Relaxed structures from a DFT study of Zr on Al's site in GaAl7N8 (Cm)

They can include metastable forms and reference structures, such as a clean host or a free molecule. Learned potentials proposed many of the starting structures, and made any amorphous part.

A periodic cell (Al27Ga4N32Zr, charge -3), relaxed in HSE06:
64
Lattice="-5.0094 -6.2314 -5.3961 5.0094 -6.2314 5.3961 -5.0098 -6.2314 5.3975" pbc="T T T"
Al -4.969 -7.792 -2.695
N -4.251 -9.287 -1.885
Al -2.395 -9.332 -1.799
N -4.418 -6.228 -1.799
Al -2.521 -6.234 -1.774
Al -2.485 -3.105 -1.763
Al -4.983 -12.412 -0.035
Ga -5.032 -9.437 0.045
N -1.804 -9.343 -0.012
Al -4.981 -6.262 -0.001
N -1.957 -6.226 0.009
Ga -0.036 -6.171 0.019
N -1.907 -3.09 0.036
Al -0.002 -3.099 0.022
Zr -7.097 -10.688 0.783
Al -2.375 -10.904 0.92
N 0.517 -10.909 0.936
Al -2.425 -7.818 0.892
N -4.276 -7.71 0.901
Al -2.515 -4.677 0.883
N 0.611 -1.58 0.911
N -4.216 -11.095 1.048
N 0.49 -7.669 1.022
N 0.583 -4.604 0.964
Al -5.02 -13.971 2.646
Al -5.027 -7.866 2.602
N -6.9 -13.968 2.678
N -1.871 -14.004 2.668
Al -4.954 -10.874 2.738
Al 0.028 -10.897 2.693
N -1.903 -7.828 2.708
N -1.946 -4.677 2.674
N -1.863 -10.903 2.765
Al -0.025 -7.755 2.755
Al -0.029 -4.605 2.822
N -6.833 -10.917 2.936
N -4.552 -15.584 3.389
Al -2.625 -15.544 3.471
N -4.409 -6.264 3.509
N -4.36 -12.478 3.606
Al -2.475 -12.478 3.619
Al -2.497 -9.353 3.619
N -4.383 -9.327 3.64
N 0.628 -9.33 3.574
Al -2.517 -6.272 3.56
N 0.623 -6.204 3.596
Al 2.502 -6.225 3.597
N -2.844 -15.313 5.217
N -1.856 -6.437 5.29
Al -4.753 -15.532 5.368
N -1.888 -12.44 5.424
N -1.952 -9.384 5.423
Ga -0.008 -9.337 5.406
Ga -4.974 -6.217 5.37
N 3.1 -6.244 5.363
Al -2.609 -13.932 6.321
Al -2.537 -10.908 6.322
N 0.611 -10.942 6.267
Al -2.517 -7.815 6.295
Al 2.512 -7.75 6.287
N 0.632 -7.749 6.277
Al -0.024 -10.947 8.034
N -1.93 -14.014 8.103
N -1.904 -10.935 8.083

A periodic cell (Al27Ga4N32Zr, charge -2, net moment 1 μB), relaxed in HSE06:
64
Lattice="-5.0094 -6.2314 -5.3961 5.0094 -6.2314 5.3961 -5.0098 -6.2314 5.3975" pbc="T T T"
Al -4.968 -7.793 -2.696
N -4.276 -9.312 -1.872
Al -2.401 -9.336 -1.796
N -4.417 -6.229 -1.796
Al -2.521 -6.227 -1.777
Al -2.481 -3.097 -1.76
Ga -5.009 -9.415 0.012
N -1.814 -9.344 -0.011
Al -4.986 -6.266 0.001
N -1.974 -6.224 0.012
Ga -0.048 -6.177 0.017
N -1.901 -3.095 0.034
Al 0.002 -3.094 0.013
Zr -7.146 -10.715 0.803
Al -2.397 -10.9 0.912
N 0.534 -10.904 0.943
Al -2.437 -7.823 0.892
N -4.313 -7.747 0.908
Al -2.51 -4.671 0.898
N 0.595 -4.604 0.94
N 0.621 -1.578 0.908
N -4.259 -11.075 1.028
N 0.482 -7.668 1.025
Al -5.005 -7.827 2.641
N -6.91 -13.969 2.679
Al -5.028 -13.985 2.655
N -1.866 -14.002 2.668
Al 0.014 -10.899 2.697
N -1.913 -7.819 2.709
N -1.92 -4.661 2.695
Al -4.928 -10.907 2.76
N -1.88 -10.902 2.751
Al -0.033 -7.759 2.756
Al 0 -4.623 2.759
N -6.82 -10.903 2.91
N -4.551 -15.586 3.405
Al -2.632 -15.528 3.474
N -4.396 -6.248 3.526
N -4.359 -12.493 3.608
Al -2.469 -12.48 3.617
Al -2.499 -9.35 3.613
N -4.39 -9.329 3.626
N 0.631 -9.333 3.571
Al -2.503 -6.258 3.559
N 0.619 -6.204 3.6
Al 2.505 -6.228 3.586
N -2.835 -15.309 5.23
N -1.829 -6.397 5.295
Al -4.759 -15.527 5.371
N -1.887 -12.432 5.417
N -1.948 -9.368 5.413
Ga -0.001 -9.356 5.406
Ga -4.987 -6.213 5.382
Al 0.067 -6.236 5.379
N 3.084 -6.243 5.362
Al -2.63 -13.906 6.316
N 0.616 -10.955 6.281
Al -2.523 -10.9 6.309
Al -2.505 -7.803 6.291
N 0.641 -7.772 6.291
Al 2.524 -7.76 6.291
Al -0.029 -10.94 8.042
N -1.912 -14.021 8.085
N -1.911 -10.933 8.078

A periodic cell (Al27Ga4N32Zr, net moment 1 μB), relaxed in HSE06:
64
Lattice="-5.0094 -6.2314 -5.3961 5.0094 -6.2314 5.3961 -5.0098 -6.2314 5.3975" pbc="T T T"
Al -5.012 -7.779 -2.704
N -4.38 -9.342 -1.863
Al -2.489 -9.342 -1.819
N -4.443 -6.228 -1.784
Al -2.541 -6.241 -1.757
N -6.946 -9.181 -0.099
Ga -0.034 -12.459 0
Ga -5.01 -9.29 -0.041
N -1.941 -9.343 -0.018
Al -0.019 -9.342 -0.01
N -1.967 -6.242 0.032
Ga -0.022 -6.234 0.002
N -1.905 -3.094 0.047
Al -0.006 -3.111 0.009
N -4.503 -10.935 0.919
Al -2.534 -10.894 0.897
N 0.504 -10.863 0.915
Al -2.512 -7.805 0.898
N 0.6 -7.82 0.911
N -4.398 -7.748 0.929
Al -2.503 -4.667 0.912
N 0.597 -4.643 0.916
N 0.599 -1.585 0.912
Zr -7.309 -11.009 0.957
N -6.914 -13.996 2.693
Al -5.013 -14.006 2.696
N -1.893 -13.996 2.681
N -1.943 -10.899 2.7
Al -0.034 -10.909 2.697
Al -5.014 -7.792 2.703
N -1.895 -7.825 2.664
Al 0 -7.802 2.685
N -1.908 -4.666 2.713
Al -0.005 -4.671 2.696
Al -4.946 -10.902 2.778
N -6.821 -10.883 2.952
Al -2.498 -6.273 3.523
N -4.436 -15.57 3.586
Al -2.535 -15.538 3.554
N -4.366 -12.48 3.58
Al -2.479 -12.466 3.611
N 0.612 -9.352 3.565
N -4.396 -9.322 3.618
Al -2.505 -9.341 3.602
N -4.397 -6.232 3.558
N 0.612 -6.237 3.557
Al 2.502 -6.225 3.569
Al 2.508 -9.309 3.667
N -1.816 -6.434 5.25
Al 0.065 -6.295 5.35
Al -0.007 -12.452 5.414
N -1.904 -12.43 5.41
N -1.957 -9.376 5.4
Ga -0.014 -9.355 5.405
N 3.011 -6.224 5.379
Al -2.523 -13.971 6.29
Al -2.517 -10.907 6.305
N 0.617 -10.932 6.323
Al -2.523 -7.829 6.293
N 0.628 -7.778 6.323
Al 2.51 -7.777 6.311
N -1.906 -14.023 8.094
N -1.898 -10.903 8.091
Al 0 -10.902 8.097

A periodic cell (Al27Ga4N32Zr, charge +1), relaxed in DD-RSH-CAM:
64
Lattice="-5.0094 -6.2314 -5.3961 5.0094 -6.2314 5.3961 -5.0098 -6.2314 5.3975" pbc="T T T"
Al -5.005 -7.78 -2.702
N -4.377 -9.341 -1.859
Al -2.486 -9.349 -1.818
N -4.416 -6.224 -1.795
Al -2.516 -6.258 -1.738
N -6.925 -9.224 -0.072
Ga -4.956 -9.3 -0.031
N -1.94 -9.344 -0.009
Al -0.044 -9.32 -0.015
N -1.951 -6.239 0.036
Ga -0.003 -6.229 0.01
N -1.899 -3.105 0.039
Al 0.005 -3.115 0.014
Zr -7.441 -10.912 0.91
N -4.472 -10.937 0.92
Al -2.524 -10.9 0.902
N 0.526 -10.871 0.921
Al -2.503 -7.796 0.913
N 0.617 -7.829 0.917
N -4.39 -7.745 0.929
Al -2.498 -4.669 0.919
N 0.612 -4.641 0.924
N 0.619 -1.578 0.918
N -6.911 -14.004 2.699
Al -5.007 -14.013 2.701
N -1.89 -13.997 2.685
N -1.934 -10.9 2.7
Al -0.046 -10.901 2.733
Al -5.008 -7.792 2.701
N -1.891 -7.82 2.684
Al 0.005 -7.801 2.694
N -1.903 -4.668 2.723
Al 0.002 -4.671 2.699
Al -4.953 -10.906 2.759
N -6.86 -10.907 2.854
Al -2.518 -15.538 3.538
Al -2.49 -6.27 3.539
N -4.42 -15.575 3.6
N -4.375 -12.476 3.575
Al -2.485 -12.463 3.605
N 0.626 -9.353 3.562
N -4.408 -9.333 3.613
Al -2.511 -9.345 3.601
N -4.387 -6.232 3.561
N 0.602 -6.236 3.575
Al 2.497 -6.226 3.575
Al 2.519 -9.317 3.661
N -1.857 -6.357 5.324
Al 0.005 -12.45 5.41
N -1.898 -12.437 5.4
N -1.95 -9.372 5.394
Ga -0.002 -9.357 5.406
Al 0.056 -6.28 5.368
Ga 4.958 -6.261 5.374
N 3.016 -6.23 5.384
Al -2.506 -13.956 6.3
Al -2.505 -10.907 6.303
N 0.624 -10.935 6.326
Al -2.502 -7.847 6.3
N 0.622 -7.772 6.324
Al 2.507 -7.787 6.31
N -1.902 -14.026 8.095
N -1.896 -10.907 8.094
Al 0.003 -10.905 8.096

A periodic cell (Al27Ga4N32Zr, net moment 1 μB), relaxed in DD-RSH-CAM:
64
Lattice="-5.0094 -6.2314 -5.3961 5.0094 -6.2314 5.3961 -5.0098 -6.2314 5.3975" pbc="T T T"
Al -5.011 -7.779 -2.705
N -4.378 -9.342 -1.866
Al -2.489 -9.342 -1.819
N -4.441 -6.228 -1.784
Al -2.538 -6.241 -1.752
N -6.944 -9.178 -0.101
Ga -0.035 -12.46 -0.002
Ga -5.007 -9.289 -0.042
N -1.942 -9.342 -0.018
Al -0.019 -9.343 -0.008
N -1.967 -6.243 0.034
Ga -0.019 -6.234 0.003
N -1.906 -3.094 0.048
Al -0.005 -3.111 0.011
N -4.503 -10.937 0.919
Al -2.533 -10.895 0.897
N 0.497 -10.862 0.916
Al -2.512 -7.804 0.899
N 0.601 -7.822 0.912
N -4.396 -7.745 0.93
Al -2.504 -4.667 0.914
N 0.599 -4.641 0.918
N 0.601 -1.586 0.913
Zr -7.311 -11.006 0.956
N -6.915 -13.995 2.693
Al -5.013 -14.006 2.696
N -1.892 -13.995 2.679
N -1.944 -10.899 2.7
Al -0.035 -10.907 2.697
Al -5.014 -7.791 2.702
N -1.895 -7.826 2.665
Al 0.001 -7.803 2.684
N -1.908 -4.665 2.713
Al -0.004 -4.67 2.695
Al -4.948 -10.903 2.778
N -6.824 -10.884 2.952
Al -2.497 -6.274 3.523
N -4.436 -15.569 3.585
Al -2.534 -15.536 3.555
N -4.366 -12.479 3.578
Al -2.48 -12.466 3.609
N 0.614 -9.352 3.563
N -4.398 -9.323 3.618
Al -2.507 -9.342 3.602
N -4.396 -6.232 3.555
N 0.61 -6.237 3.558
Al 2.5 -6.225 3.57
Al 2.51 -9.309 3.667
N -1.819 -6.434 5.252
Al -0.007 -12.452 5.414
N -1.905 -12.429 5.409
N -1.958 -9.378 5.399
Ga -0.012 -9.356 5.404
Al 0.063 -6.295 5.351
N 3.008 -6.225 5.379
Al -2.522 -13.972 6.288
Al -2.517 -10.907 6.305
N 0.617 -10.934 6.323
Al -2.521 -7.833 6.291
N 0.627 -7.776 6.323
Al 2.508 -7.777 6.311
N -1.906 -14.023 8.094
N -1.898 -10.903 8.091
Al 0.001 -10.902 8.096

A periodic cell (Al27Ga4N32Zr, charge -1, net moment 2 μB), relaxed in DD-RSH-CAM:
64
Lattice="-5.0094 -6.2314 -5.3961 5.0094 -6.2314 5.3961 -5.0098 -6.2314 5.3975" pbc="T T T"
Al -5.008 -7.774 -2.708
N -4.37 -9.335 -1.867
Al -2.485 -9.336 -1.818
N -4.437 -6.224 -1.791
Al -2.534 -6.236 -1.74
N -6.932 -9.069 -0.168
Ga -5.024 -9.295 -0.039
N -1.927 -9.338 -0.023
Ga -0.022 -6.221 -0.003
Al -0.005 -3.099 0.008
N -1.965 -6.251 0.051
N -1.905 -3.08 0.054
Zr -7.154 -10.914 0.913
N -4.457 -10.939 0.925
Al -2.521 -10.893 0.898
N 0.515 -10.848 0.907
Al -2.512 -7.811 0.901
N 0.599 -7.801 0.914
N -4.392 -7.741 0.923
Al -2.499 -4.664 0.909
N 0.593 -4.631 0.922
N 0.605 -1.577 0.914
N -6.916 -13.992 2.693
Al -5.014 -13.989 2.688
N -1.888 -13.975 2.657
N -1.918 -10.89 2.702
Al 0 -10.889 2.677
Al -5.015 -7.795 2.691
N -1.892 -7.825 2.658
Al 0.001 -7.792 2.687
N -1.914 -4.661 2.712
Al -0.011 -4.661 2.708
Al -4.975 -10.893 2.772
N -6.819 -10.906 3.034
Al -2.537 -15.514 3.532
Al -2.5 -6.279 3.543
N -4.399 -6.229 3.539
N -4.441 -15.559 3.571
N -4.355 -12.472 3.577
Al -2.471 -12.453 3.603
N -4.388 -9.315 3.617
Al -2.498 -9.338 3.602
N 0.615 -9.336 3.569
N 0.619 -6.225 3.555
Al 2.506 -6.222 3.573
Al 2.511 -9.327 3.662
N -1.818 -6.5 5.233
Al 0.03 -6.278 5.348
Ga -5.005 -18.663 5.394
Al -5.008 -15.572 5.393
N -1.902 -12.403 5.411
Al -0.003 -12.447 5.408
N -1.957 -9.386 5.404
Ga -0.013 -9.341 5.403
N 3.036 -6.216 5.368
Al -2.526 -13.948 6.282
Al -2.521 -10.897 6.31
N 0.622 -10.924 6.314
Al -2.519 -7.829 6.281
N 0.634 -7.765 6.319
Al 2.512 -7.754 6.297
N -1.908 -14.023 8.09
N -1.894 -10.899 8.091
Al 0.006 -10.898 8.088

A periodic cell (Al27Ga4N32Zr, charge -2, net moment 1 μB), relaxed in DD-RSH-CAM:
64
Lattice="-5.0094 -6.2314 -5.3961 5.0094 -6.2314 5.3961 -5.0098 -6.2314 5.3975" pbc="T T T"
Al -4.967 -7.795 -2.695
N -4.276 -9.313 -1.872
Al -2.403 -9.336 -1.799
N -4.416 -6.23 -1.796
Al -2.519 -6.226 -1.776
Al -2.479 -3.098 -1.76
Ga -4.997 -9.418 0.015
N -1.823 -9.342 -0.011
Al -4.985 -6.266 0.003
N -1.973 -6.223 0.012
Ga -0.046 -6.178 0.017
N -1.9 -3.095 0.035
Al 0.004 -3.094 0.014
Zr -7.148 -10.71 0.799
Al -2.395 -10.904 0.915
N 0.524 -10.901 0.944
Al -2.438 -7.819 0.894
N -4.313 -7.747 0.91
Al -2.512 -4.673 0.897
N 0.596 -4.603 0.94
N 0.622 -1.579 0.909
N -4.255 -11.076 1.028
N 0.483 -7.668 1.026
Al -5.005 -7.824 2.642
N -6.909 -13.969 2.679
Al -5.028 -13.986 2.654
N -1.867 -14.002 2.668
Al 0.013 -10.899 2.698
N -1.91 -7.82 2.71
N -1.922 -4.661 2.693
Al -4.927 -10.908 2.758
N -1.879 -10.901 2.753
Al -0.031 -7.76 2.754
Al 0 -4.622 2.758
N -6.818 -10.903 2.91
N -4.552 -15.586 3.403
Al -2.635 -15.527 3.476
N -4.394 -6.247 3.525
N -4.36 -12.492 3.606
Al -2.471 -12.479 3.616
N -4.39 -9.33 3.625
Al -2.499 -9.35 3.614
N 0.633 -9.333 3.57
Al -2.501 -6.26 3.558
N 0.618 -6.204 3.6
Al 2.504 -6.228 3.587
N -2.841 -15.309 5.229
N -1.827 -6.399 5.295
Al -4.758 -15.526 5.372
N -1.889 -12.433 5.417
N -1.948 -9.369 5.413
Ga 0.001 -9.355 5.405
Ga -4.987 -6.214 5.383
Al 0.069 -6.236 5.38
N 3.083 -6.245 5.362
Al -2.633 -13.908 6.314
N 0.615 -10.956 6.281
Al -2.523 -10.899 6.309
Al -2.505 -7.804 6.29
N 0.641 -7.771 6.292
Al 2.522 -7.76 6.291
Al -0.028 -10.939 8.041
N -1.912 -14.019 8.085
N -1.909 -10.933 8.078

A periodic cell (Al27Ga4N32Zr, charge -3), relaxed in DD-RSH-CAM:
64
Lattice="-5.0094 -6.2314 -5.3961 5.0094 -6.2314 5.3961 -5.0098 -6.2314 5.3975" pbc="T T T"
Al -4.967 -7.792 -2.696
N -4.251 -9.288 -1.889
Al -2.396 -9.331 -1.8
N -4.417 -6.229 -1.798
Al -2.518 -6.234 -1.775
Al -2.483 -3.104 -1.763
Al -4.981 -12.416 -0.036
Ga -5.007 -9.43 0.043
N -1.811 -9.34 -0.013
Al -4.98 -6.259 -0.001
N -1.957 -6.224 0.008
Ga -0.033 -6.172 0.019
N -1.906 -3.092 0.037
Al 0 -3.1 0.023
Zr -7.113 -10.692 0.786
Al -2.379 -10.904 0.919
N 0.497 -10.907 0.942
Al -2.425 -7.814 0.892
N -4.275 -7.705 0.905
Al -2.516 -4.679 0.886
N 0.612 -1.583 0.911
N -4.222 -11.093 1.046
N 0.494 -7.671 1.023
N 0.587 -4.603 0.963
Al -5.02 -13.974 2.646
Al -5.026 -7.862 2.604
N -6.899 -13.969 2.678
N -1.872 -14.004 2.667
Al -4.955 -10.874 2.737
Al 0.021 -10.897 2.697
N -1.9 -7.828 2.708
N -1.944 -4.676 2.673
N -1.868 -10.903 2.763
Al -0.021 -7.757 2.752
Al -0.026 -4.605 2.82
N -6.832 -10.917 2.935
N -4.549 -15.584 3.39
Al -2.625 -15.543 3.475
N -4.405 -6.263 3.511
N -4.361 -12.479 3.603
Al -2.478 -12.476 3.617
Al -2.498 -9.352 3.617
N -4.384 -9.326 3.64
N 0.63 -9.332 3.572
Al -2.514 -6.273 3.56
N 0.622 -6.206 3.595
Al 2.5 -6.224 3.596
N -2.848 -15.318 5.221
N -1.854 -6.44 5.289
Al -4.75 -15.535 5.372
N -1.889 -12.44 5.422
N -1.954 -9.382 5.42
Ga -0.005 -9.338 5.405
Ga -4.979 -6.219 5.371
N 3.093 -6.245 5.364
Al -2.608 -13.934 6.319
Al -2.533 -10.907 6.321
N 0.612 -10.943 6.27
Al -2.515 -7.815 6.294
Al 2.511 -7.751 6.286
N 0.632 -7.749 6.279
Al -0.021 -10.945 8.037
N -1.929 -14.012 8.104
N -1.901 -10.934 8.082

A periodic cell (Al27Ga4N32Zr, net moment 1 μB), relaxed in DD-RSH-CAM:
64
Lattice="-5.0094 -6.2314 -5.3961 5.0094 -6.2314 5.3961 -5.0098 -6.2314 5.3975" pbc="T T T"
Al -5.007 -7.777 -2.708
N -4.372 -9.341 -1.868
Al -2.484 -9.351 -1.819
N -4.429 -6.227 -1.791
Al -2.526 -6.261 -1.731
Al -2.497 -3.114 -1.739
N -6.919 -9.135 -0.139
Ga -0.019 -12.448 -0.007
Ga -4.97 -9.287 -0.039
N -1.948 -9.346 -0.011
Al -0.035 -9.338 -0.004
N -1.959 -6.252 0.05
Ga -0.013 -6.23 0.006
N -1.902 -3.103 0.043
Al -0.002 -3.107 0.013
N -4.498 -10.942 0.922
Al -2.53 -10.903 0.901
N 0.518 -10.853 0.918
Zr -7.285 -10.84 0.9
Al -2.504 -7.805 0.919
N 0.61 -7.821 0.915
N -4.388 -7.74 0.931
Al -2.496 -4.673 0.92
N 0.604 -4.638 0.924
N 0.612 -1.577 0.915
N -6.916 -14.009 2.701
Al -5.013 -14.01 2.698
N -1.89 -13.988 2.665
N -1.934 -10.901 2.701
Al -0.024 -10.893 2.699
Al -5.014 -7.798 2.702
N -1.892 -7.825 2.681
Al 0.003 -7.801 2.692
N -1.907 -4.671 2.724
Al -0.003 -4.674 2.702
Al -4.972 -10.904 2.778
N -6.843 -10.939 2.946
Al -2.529 -15.528 3.52
N -4.431 -15.572 3.591
N -4.364 -12.48 3.576
Al -2.477 -12.462 3.604
N -4.399 -9.33 3.617
Al -2.505 -9.347 3.606
N 0.617 -9.348 3.57
Al -2.494 -6.277 3.567
N -4.394 -6.237 3.553
N 0.61 -6.236 3.568
Al 2.501 -6.235 3.576
N -1.837 -6.429 5.3
N -1.902 -12.421 5.404
Al -0.002 -12.449 5.409
N -1.956 -9.384 5.403
Ga -0.009 -9.356 5.41
Al 0.031 -6.294 5.357
N 3.017 -6.23 5.378
Al -2.514 -13.947 6.292
Al -2.512 -10.906 6.309
N 0.625 -10.937 6.326
Al -2.508 -7.837 6.29
N 0.63 -7.774 6.327
Al 2.51 -7.78 6.298
N -1.907 -14.041 8.091
N -1.895 -10.913 8.095
Al 0.005 -10.907 8.097

A periodic cell (Al27Ga4N32Zr, charge -1), relaxed in DD-RSH-CAM:
64
Lattice="-5.0094 -6.2314 -5.3961 5.0094 -6.2314 5.3961 -5.0098 -6.2314 5.3975" pbc="T T T"
Al -4.973 -7.797 -2.687
N -4.316 -9.327 -1.834
Al -2.421 -9.337 -1.791
N -4.411 -6.228 -1.796
Al -2.518 -6.228 -1.771
Ga -5.001 -9.457 0.044
N -1.818 -9.338 -0.012
Al -4.991 -6.271 0.004
N -1.981 -6.217 0.011
Ga -0.049 -6.175 0.019
N -1.898 -3.095 0.029
Al 0.007 -3.092 0.013
Zr -7.261 -10.794 0.849
Al -2.376 -10.902 0.911
N 0.551 -10.899 0.943
N -4.346 -7.781 0.906
Al -2.45 -7.822 0.889
Al -2.513 -4.665 0.902
N 0.602 -4.6 0.934
N 0.63 -1.578 0.914
N -4.23 -11.075 1.024
N 0.486 -7.67 1.017
N -6.917 -13.967 2.678
Al -5.032 -13.988 2.655
N -1.871 -13.999 2.67
N -1.875 -10.897 2.747
Al 0.007 -10.9 2.712
Al -4.998 -7.81 2.658
N -1.913 -7.811 2.706
Al -0.031 -7.762 2.746
N -1.911 -4.649 2.701
Al 0.009 -4.631 2.736
Al -4.894 -10.916 2.757
N -6.817 -10.881 2.862
N -4.547 -15.58 3.412
Al -2.642 -15.52 3.476
N -4.386 -6.237 3.529
Al -2.495 -6.248 3.534
N -4.366 -12.493 3.605
Al -2.471 -12.474 3.612
N -4.391 -9.331 3.622
Al -2.497 -9.345 3.608
N 0.64 -9.334 3.564
Al 2.534 -9.305 3.639
N 0.617 -6.208 3.6
Al 2.508 -6.223 3.577
N -2.812 -15.337 5.247
N -1.826 -6.346 5.299
Al -4.763 -15.509 5.361
N -1.893 -12.432 5.41
N -1.943 -9.356 5.405
Ga 0.007 -9.363 5.402
Ga -4.997 -6.228 5.378
Al 0.11 -6.245 5.387
N 3.087 -6.245 5.358
Al -2.638 -13.902 6.308
N 0.615 -10.963 6.286
Al -2.517 -10.894 6.301
Al -2.498 -7.809 6.291
N 0.64 -7.776 6.293
Al 2.526 -7.763 6.294
Al -0.034 -10.93 8.043
N -1.902 -14.015 8.074
N -1.916 -10.922 8.076

A periodic cell (Al27Ga4N32Zr, charge -3, net moment 2 μB), relaxed in DD-RSH-CAM:
64
Lattice="-5.0094 -6.2314 -5.3961 5.0094 -6.2314 5.3961 -5.0098 -6.2314 5.3975" pbc="T T T"
Al -4.974 -7.795 -2.689
N -4.283 -9.317 -1.879
Al -2.533 -6.207 -1.866
Al -2.412 -9.336 -1.802
N -4.439 -6.231 -1.786
Al -2.466 -3.084 -1.75
Ga -9.989 -12.447 -0.009
Ga -5.049 -9.483 0.041
N -1.832 -9.329 -0.025
Al -4.992 -6.276 0.006
N -1.994 -6.229 -0.019
Ga -0.067 -6.177 0.002
N -1.901 -3.086 0.045
Al 0.004 -3.094 0.01
Al -2.335 -10.899 0.921
N 0.409 -10.868 0.934
Zr -7.247 -10.81 0.86
N -4.333 -7.759 0.911
Al -2.459 -7.816 0.87
Al -2.517 -4.679 0.875
N 0.592 -4.606 0.93
N 0.604 -1.584 0.911
N -4.185 -11.083 1.036
N 0.483 -7.656 1.02
Al -5.001 -7.822 2.646
N -6.879 -13.999 2.695
Al -5.013 -13.989 2.653
N -1.873 -14.007 2.683
Al -4.908 -10.89 2.747
Al 0.01 -10.901 2.707
N -1.908 -7.825 2.681
Al -0.031 -7.753 2.748
N -1.918 -4.668 2.668
Al 0 -4.622 2.75
N -1.877 -10.893 2.782
N -6.762 -10.864 2.982
N -4.53 -15.59 3.394
Al -2.618 -15.549 3.504
Al -2.483 -6.265 3.538
N -4.383 -6.242 3.525
N -4.352 -12.49 3.603
Al -2.469 -12.476 3.626
N -4.371 -9.313 3.629
Al -2.489 -9.331 3.631
N 0.638 -9.326 3.572
N 0.638 -6.197 3.587
Al 2.515 -6.223 3.586
N -1.77 -6.446 5.224
N -2.859 -15.346 5.256
Al -4.773 -15.508 5.36
N -1.897 -12.441 5.429
N -1.957 -9.351 5.434
Ga -0.013 -9.341 5.411
N 3.092 -6.255 5.358
Al 0.088 -6.213 5.371
Al -2.63 -13.934 6.318
N 0.608 -10.956 6.274
Al -2.525 -10.893 6.309
N 0.651 -7.763 6.29
Al 2.525 -7.759 6.301
Al -2.516 -7.724 6.318
Al -0.021 -10.936 8.039
N -1.905 -14.008 8.094
N -1.902 -10.932 8.077
